Relaxed structures from a DFT study of the surface groups on Si0.5Ge0.5(100), with OH on each dimer's Si and H on its Ge, on alternate sides of the row

They can include metastable forms, forms that only their symmetry keeps from distorting, and reference structures, such as a clean host or a free molecule. Many lattices were held, and may come from another functional. Learned potentials proposed many of the starting structures, and made any amorphous part.

A slab (28 Ge, 24 H, 4 O and 28 Si atoms), relaxed in r2SCAN+rVV10 with the first 32 atoms held:
84
Lattice="11.0667 0 0 0 11.0667 0 0 0 21" pbc="T T F"
H 3.584 6.371 4.75
H 3.598 0.842 4.765
H 9.121 0.841 4.755
H 4.704 1.916 4.771
H 10.257 1.954 4.786
H 0.807 3.582 4.787
H 6.372 3.599 4.766
H 1.93 4.685 4.779
H 7.483 4.721 4.796
H 9.133 6.326 4.794
H 4.724 7.489 4.786
H 10.237 7.505 4.794
H 0.831 9.102 4.799
H 6.342 9.119 4.792
H 1.928 10.234 4.766
H 7.467 10.225 4.768
Ge 2.767 0 5.709
Ge 8.3 0 5.709
Si 0 2.767 5.709
Ge 5.533 2.767 5.709
Ge 2.767 5.533 5.709
Si 8.3 5.533 5.709
Si 0 8.3 5.709
Si 5.533 8.3 5.709
Si 1.383 1.383 7.093
Ge 6.917 1.383 7.093
Si 4.15 4.15 7.093
Ge 9.683 4.15 7.093
Si 1.383 6.917 7.093
Si 6.917 6.917 7.093
Ge 4.15 9.683 7.093
Ge 9.683 9.683 7.093
Si 2.72 2.81 8.424
Si 8.254 8.303 8.44
Ge 0.002 0.043 8.515
Ge 8.334 2.738 8.542
Si 0.051 5.517 8.455
Ge 5.538 5.529 8.475
Ge 2.755 8.275 8.496
Si 5.546 11.051 8.469
Ge 4.113 1.389 9.744
Ge 9.661 6.902 9.746
Si 6.937 4.159 9.824
Si 1.399 9.697 9.819
Si 1.363 4.13 9.883
Ge 6.904 9.669 9.923
Si 9.719 1.395 9.984
Ge 4.165 6.914 9.976
Ge 5.529 2.779 11.137
Si 8.282 5.537 11.123
Ge 11.048 8.326 11.135
Si 2.771 11.049 11.12
Si 0.039 2.763 11.327
Ge 2.726 5.489 11.369
Si 5.538 8.303 11.394
Ge 8.339 11.061 11.393
Si 1.448 1.284 12.567
Ge 9.636 4.221 12.621
Si 6.982 6.838 12.595
Si 4.083 9.757 12.598
Ge 6.829 1.429 12.698
Ge 4.207 4.08 12.725
Ge 1.291 6.979 12.692
Si 9.761 9.609 12.686
Si 0.484 10.605 13.838
Si 5 0.424 13.878
Ge 3.253 2.155 13.897
Ge 7.76 3.328 13.923
Si 6.042 5.093 13.887
Si 10.533 6.026 13.906
Ge 8.793 7.766 13.88
Ge 2.255 8.884 13.882
H 2.815 2.481 15.343
H 8.361 8.125 15.318
H 2.652 8.542 15.333
H 8.165 2.983 15.372
O 5.576 5.549 15.414
O 10.883 5.492 15.437
O 5.372 10.934 15.397
O 0.011 11.056 15.364
H 0.589 0.606 15.825
H 5.916 0.442 15.944
H 6.132 6.198 15.855
H 0.348 6.075 15.986

A slab (28 Ge, 24 H, 4 O and 28 Si atoms), relaxed in rev-vdW-DF2 with the first 32 atoms held:
84
Lattice="11.0667 0 0 0 11.0667 0 0 0 21" pbc="T T F"
H 3.584 6.371 4.75
H 3.598 0.842 4.765
H 9.121 0.841 4.755
H 4.704 1.916 4.771
H 10.257 1.954 4.786
H 0.807 3.582 4.787
H 6.372 3.599 4.766
H 1.93 4.685 4.779
H 7.483 4.721 4.796
H 9.133 6.326 4.794
H 4.724 7.489 4.786
H 10.237 7.505 4.794
H 0.831 9.102 4.799
H 6.342 9.119 4.792
H 1.928 10.234 4.766
H 7.467 10.225 4.768
Ge 2.767 0 5.709
Ge 8.3 0 5.709
Si 0 2.767 5.709
Ge 5.533 2.767 5.709
Ge 2.767 5.533 5.709
Si 8.3 5.533 5.709
Si 0 8.3 5.709
Si 5.533 8.3 5.709
Si 1.383 1.383 7.093
Ge 6.917 1.383 7.093
Si 4.15 4.15 7.093
Ge 9.683 4.15 7.093
Si 1.383 6.917 7.093
Si 6.917 6.917 7.093
Ge 4.15 9.683 7.093
Ge 9.683 9.683 7.093
Si 2.718 2.812 8.437
Ge 0.008 0.045 8.549
Si 0.059 5.517 8.473
Ge 5.545 5.523 8.501
Ge 2.749 8.273 8.529
Si 8.251 8.296 8.457
Si 5.546 11.052 8.493
Ge 8.335 2.737 8.584
Ge 4.109 1.392 9.789
Ge 9.662 6.897 9.788
Si 1.362 4.124 9.91
Si 6.939 4.163 9.887
Si 1.403 9.701 9.88
Si 9.729 1.398 10.041
Ge 4.173 6.912 10.03
Ge 6.904 9.666 9.964
Ge 5.528 2.782 11.224
Si 8.281 5.54 11.197
Ge 11.045 8.331 11.214
Si 2.775 11.048 11.194
Si 0.053 2.765 11.382
Ge 2.718 5.478 11.433
Si 5.543 8.307 11.468
Ge 8.346 11.06 11.464
Si 1.453 1.29 12.646
Ge 9.646 4.219 12.706
Si 6.988 6.848 12.679
Si 4.087 9.757 12.68
Ge 6.838 1.427 12.813
Ge 4.199 4.087 12.842
Ge 1.299 6.981 12.799
Si 9.761 9.615 12.79
Si 0.482 10.624 13.938
Si 5 0.408 13.991
Ge 3.244 2.146 14.026
Si 6.049 5.117 13.999
Si 10.533 6.027 14.024
Ge 8.788 7.776 13.999
Ge 2.267 8.901 14.001
Ge 7.773 3.339 14.054
H 8.327 8.143 15.441
O 11.056 0.029 15.472
H 2.772 2.465 15.478
H 8.194 2.994 15.513
O 5.568 5.597 15.532
H 2.683 8.558 15.461
O 5.37 10.873 15.514
O 10.881 5.458 15.562
H 0.571 0.655 15.937
H 6.122 6.266 15.971
H 5.916 0.376 16.082
H 0.35 6.038 16.13

A slab (28 Ge, 24 H, 4 O and 28 Si atoms), relaxed in PBEsol with the first 32 atoms held:
84
Lattice="11.0667 0 0 0 11.0667 0 0 0 21" pbc="T T F"
H 3.584 6.371 4.75
H 3.598 0.842 4.765
H 9.121 0.841 4.755
H 4.704 1.916 4.771
H 10.257 1.954 4.786
H 0.807 3.582 4.787
H 6.372 3.599 4.766
H 1.93 4.685 4.779
H 7.483 4.721 4.796
H 9.133 6.326 4.794
H 4.724 7.489 4.786
H 10.237 7.505 4.794
H 0.831 9.102 4.799
H 6.342 9.119 4.792
H 1.928 10.234 4.766
H 7.467 10.225 4.768
Ge 2.767 0 5.709
Ge 8.3 0 5.709
Si 0 2.767 5.709
Ge 5.533 2.767 5.709
Ge 2.767 5.533 5.709
Si 8.3 5.533 5.709
Si 0 8.3 5.709
Si 5.533 8.3 5.709
Si 1.383 1.383 7.093
Ge 6.917 1.383 7.093
Si 4.15 4.15 7.093
Ge 9.683 4.15 7.093
Si 1.383 6.917 7.093
Si 6.917 6.917 7.093
Ge 4.15 9.683 7.093
Ge 9.683 9.683 7.093
Si 2.716 2.814 8.423
Si 8.251 8.303 8.441
Ge 0.004 0.043 8.524
Si 0.054 5.517 8.457
Ge 5.541 5.526 8.482
Ge 2.754 8.272 8.506
Si 5.546 11.051 8.474
Ge 8.337 2.735 8.554
Ge 4.108 1.393 9.75
Si 6.941 4.16 9.84
Ge 9.66 6.901 9.751
Si 1.402 9.699 9.835
Si 1.363 4.129 9.886
Ge 6.904 9.67 9.932
Si 9.726 1.396 10
Ge 4.169 6.912 9.991
Si 8.284 5.538 11.141
Si 2.775 11.05 11.138
Ge 5.528 2.78 11.158
Ge 11.045 8.329 11.153
Si 0.048 2.765 11.336
Ge 2.722 5.485 11.383
Si 5.541 8.305 11.41
Ge 8.344 11.06 11.41
Si 1.451 1.287 12.581
Ge 9.643 4.22 12.635
Si 6.984 6.842 12.61
Si 4.087 9.757 12.613
Ge 6.832 1.43 12.724
Ge 1.293 6.982 12.716
Si 9.762 9.611 12.712
Ge 4.204 4.081 12.754
Si 4.997 0.424 13.901
Ge 3.254 2.147 13.92
Ge 7.764 3.337 13.941
Si 6.051 5.097 13.907
Si 10.529 6.032 13.929
Ge 8.795 7.766 13.896
Ge 2.257 8.897 13.897
Si 0.49 10.609 13.856
H 8.356 8.123 15.341
H 2.807 2.47 15.371
H 8.171 2.996 15.398
O 5.592 5.553 15.446
H 2.657 8.557 15.355
O 5.363 10.926 15.431
O 0.025 11.063 15.396
O 10.872 5.49 15.471
H 0.619 0.627 15.84
H 6.154 6.226 15.868
H 5.908 0.452 15.977
H 0.342 6.088 16.019
